Relaxed surfaces of Ca2Sr3Pb3 (P63/mcm)

Miller indices refer to the conventional cell with roughly a = 9.7 Å, c = 7.2 Å. A slab's termination, or an adsorbate's site, needn't be the most stable one. Unless it was free, the lattice is the bulk crystal's, which may come from another functional.

A (0001) slab (8 Ca, 12 Pb and 12 Sr atoms, net moment 2.1 μB), relaxed in r2SCAN with the first 16 atoms held:
32
Lattice="9.8182 0 0 -4.9091 8.5028 0 0 0 27.7679" pbc="T T F"
Ca 4.909 2.834 11.234
Ca 0 5.669 11.234
Pb 3.815 0 13.001
Sr 7.141 0 13.001
Sr 1.338 2.318 13.001
Pb -1.907 3.304 13.001
Pb 3.002 5.199 13.001
Sr -3.571 6.185 13.001
Ca 4.909 2.834 14.767
Ca 0 5.669 14.767
Sr 2.677 0 16.534
Pb 6.003 0 16.534
Sr -1.338 2.318 16.534
Pb 1.907 3.304 16.534
Pb -3.002 5.199 16.534
Sr 3.571 6.185 16.534
Ca 4.909 2.834 7.799
Ca 0 5.669 7.799
Pb 5.963 0 9.233
Pb 1.928 3.339 9.233
Pb -2.981 5.164 9.233
Sr 2.614 0 9.594
Sr -1.307 2.264 9.594
Sr 3.602 6.239 9.594
Ca 4.909 2.834 18.443
Ca 0 5.669 18.443
Pb 3.834 0 19.646
Pb -1.917 3.32 19.646
Pb 2.992 5.183 19.646
Sr 7.095 0 20.001
Sr 1.362 2.359 20.001
Sr -3.547 6.144 20.001

A (0001) slab (8 Ca, 12 Pb and 12 Sr atoms, net moment 5.5 μB), relaxed in r2SCAN with the first 14 atoms held:
32
Lattice="9.8182 0 0 -4.9091 8.5028 0 0 0 29.5347" pbc="T T F"
Pb 3.815 0 13.001
Sr 7.141 0 13.001
Sr 1.338 2.318 13.001
Pb -1.907 3.304 13.001
Pb 3.002 5.199 13.001
Sr -3.571 6.185 13.001
Ca 4.909 2.834 14.767
Ca 0 5.669 14.767
Sr 2.677 0 16.534
Pb 6.003 0 16.534
Sr -1.338 2.318 16.534
Pb 1.907 3.304 16.534
Pb -3.002 5.199 16.534
Sr 3.571 6.185 16.534
Ca 4.909 2.834 8.023
Pb 6.011 0.143 9.616
Sr -1.249 2.377 9.577
Pb 2.027 3.225 9.616
Pb 6.689 5.135 9.616
Sr 3.476 6.233 9.577
Sr -2.226 8.396 9.577
Ca 0 5.669 11.014
Ca 4.909 2.834 11.34
Ca 0 5.669 18.194
Ca 4.909 2.834 18.52
Pb -1.78 3.368 19.919
Pb 2.882 5.277 19.919
Pb -1.102 8.36 19.919
Sr 7.135 0.106 19.957
Sr 1.434 2.27 19.957
Sr 6.158 6.126 19.957
Ca 0 5.669 21.512

A (10-12) slab (16 Ca, 24 Pb and 24 Sr atoms, net moment 4.3 μB), relaxed in r2SCAN with the first 24 atoms held:
64
Lattice="9.8182 0 0 0 18.4158 0 0 0 27.7251" pbc="T T F"
Ca 4.909 0.095 11.687
Ca 0 9.303 11.687
Sr 2.677 3.39 12.231
Pb 6.003 3.39 12.231
Sr 2.232 12.598 12.231
Pb 8.724 12.598 12.231
Ca 4.909 6.686 12.775
Ca 0 15.893 12.775
Sr 8.48 1.25 13.121
Sr 6.248 10.457 13.121
Pb 1.907 0.339 13.499
Pb 3.002 9.547 13.499
Pb 7.911 7.797 14.226
Pb 6.817 17.005 14.226
Sr 1.338 6.887 14.604
Sr 3.571 16.095 14.604
Ca 4.909 1.451 14.95
Ca 0 10.659 14.95
Pb 3.815 4.746 15.494
Sr 7.141 4.746 15.494
Pb 1.094 13.954 15.494
Sr 7.586 13.954 15.494
Ca 4.909 8.042 16.038
Ca 0 17.25 16.038
Pb 7.833 5.635 8.045
Pb 6.895 14.843 8.045
Sr 1.199 4.143 8.368
Ca 0.083 8.062 8.431
Sr 3.71 13.351 8.368
Ca 4.826 17.27 8.431
Sr 7.108 2.219 9.035
Sr 7.62 11.427 9.035
Pb 3.785 2.041 9.073
Pb 1.124 11.249 9.073
Ca 4.907 5.237 9.462
Ca 0.002 14.445 9.462
Pb 6.907 8.064 9.929
Pb 7.82 17.272 9.929
Sr 3.646 9.204 10.023
Sr 1.263 18.412 10.023
Pb 1.971 6.42 10.764
Pb 2.938 15.627 10.764
Sr 8.56 5.53 11.538
Sr 6.167 14.738 11.538
Sr 1.258 2.607 16.188
Sr 3.651 11.815 16.188
Pb 7.847 1.717 16.961
Pb 6.88 10.925 16.961
Sr 8.555 8.14 17.702
Sr 6.172 17.348 17.702
Pb 2.911 0.072 17.796
Pb 1.998 9.28 17.796
Ca 4.911 2.9 18.263
Ca 9.816 12.108 18.263
Sr 2.711 5.918 18.69
Pb 6.033 6.096 18.652
Sr 2.199 15.125 18.69
Pb 8.694 15.304 18.652
Ca 9.735 0.074 19.294
Ca 4.993 9.282 19.294
Sr 8.62 3.993 19.358
Sr 6.108 13.201 19.358
Pb 1.986 2.502 19.68
Pb 2.924 11.71 19.68

A (11-22) slab (16 Ca, 24 Pb and 24 Sr atoms, net moment 5.4 μB), relaxed in r2SCAN with the first 32 atoms held:
64
Lattice="12.0973 0 0 0 17.0057 0 0 0 25.5933" pbc="T T F"
Pb 4.273 8.503 10.568
Sr 10.123 6.185 10.711
Sr 10.123 10.821 10.711
Pb 3.613 3.304 11.043
Pb 3.613 13.702 11.043
Sr 9.398 0 11.233
Ca 0.145 2.834 11.363
Ca 6.193 5.669 11.363
Ca 6.193 11.337 11.363
Ca 0.145 14.171 11.363
Sr 2.988 0 11.493
Pb 8.774 3.304 11.682
Pb 8.774 13.702 11.682
Sr 2.263 6.185 12.015
Sr 2.263 10.821 12.015
Pb 8.113 8.503 12.157
Pb 0.289 0 13.436
Sr 6.139 2.318 13.579
Sr 6.139 14.687 13.579
Pb 11.726 5.199 13.911
Pb 11.726 11.807 13.911
Sr 5.414 8.503 14.101
Ca 2.209 2.834 14.231
Ca 8.258 5.669 14.231
Ca 8.258 11.337 14.231
Ca 2.209 14.171 14.231
Sr 11.102 8.503 14.36
Pb 4.789 5.199 14.55
Pb 4.789 11.807 14.55
Sr 10.376 2.318 14.883
Sr 10.376 14.687 14.883
Pb 4.129 0 15.025
Pb 8.915 0 7.843
Sr 2.077 2.213 8
Sr 2.077 14.793 8
Ca 10.105 3.003 8.347
Ca 10.105 14.002 8.347
Pb 7.631 5.073 8.56
Pb 7.631 11.933 8.56
Ca 4.093 5.647 8.694
Sr 1.244 8.503 8.684
Ca 4.093 11.359 8.694
Pb 11.877 0 8.936
Pb 0.804 5.131 8.892
Sr 7.209 8.503 8.882
Pb 0.804 11.875 8.892
Sr 6.371 2.108 9.209
Sr 6.371 14.898 9.209
Sr 2.032 6.395 16.384
Sr 2.032 10.611 16.384
Sr 1.194 0 16.711
Pb 7.598 3.372 16.701
Pb 8.622 8.503 16.657
Pb 7.598 13.634 16.701
Sr 7.159 0 16.909
Ca 4.309 2.856 16.899
Ca 4.309 14.15 16.899
Pb 0.771 3.43 17.034
Pb 0.771 13.576 17.034
Ca 10.394 5.499 17.247
Ca 10.394 11.506 17.247
Sr 6.325 6.29 17.593
Sr 6.325 10.715 17.593
Pb 11.585 8.503 17.75

A (10-11) slab (8 Ca, 12 Pb and 12 Sr atoms, net moment 1 μB), relaxed in r2SCAN with the first 14 atoms held:
32
Lattice="9.8182 0 0 4.9091 11.0565 0 0 0 26.024" pbc="T T F"
Pb 7.911 0.847 11.048
Ca 4.909 8.956 11.2
Sr 2.677 5.647 11.653
Pb 6.003 5.647 11.653
Ca 4.909 2.338 12.106
Pb 7.911 10.446 12.259
Sr 11.157 9.688 12.889
Sr 8.48 3.864 13.135
Pb 1.907 3.106 13.765
Ca 9.818 0.158 13.918
Pb 3.815 7.906 14.371
Sr 7.141 7.906 14.371
Ca 4.909 4.597 14.824
Pb 6.817 1.649 14.976
Sr 13.719 10.616 8.006
Ca 4.777 6.702 8.644
Pb 6.987 9.793 8.866
Sr 7.424 3.544 9.209
Pb 4.157 3.642 9.219
Ca 4.961 0.024 9.359
Pb 11.898 8.395 9.582
Sr 8.743 7.442 10.386
Sr 1.438 1.788 10.465
Sr 3.471 0.708 15.559
Sr 10.893 6.11 15.638
Pb 7.739 5.157 16.442
Ca 9.766 2.472 16.665
Pb 5.662 9.91 16.805
Sr 12.213 10.008 16.815
Pb 2.831 3.759 17.158
Ca 5.041 6.85 17.38
Sr 5.917 2.936 18.018
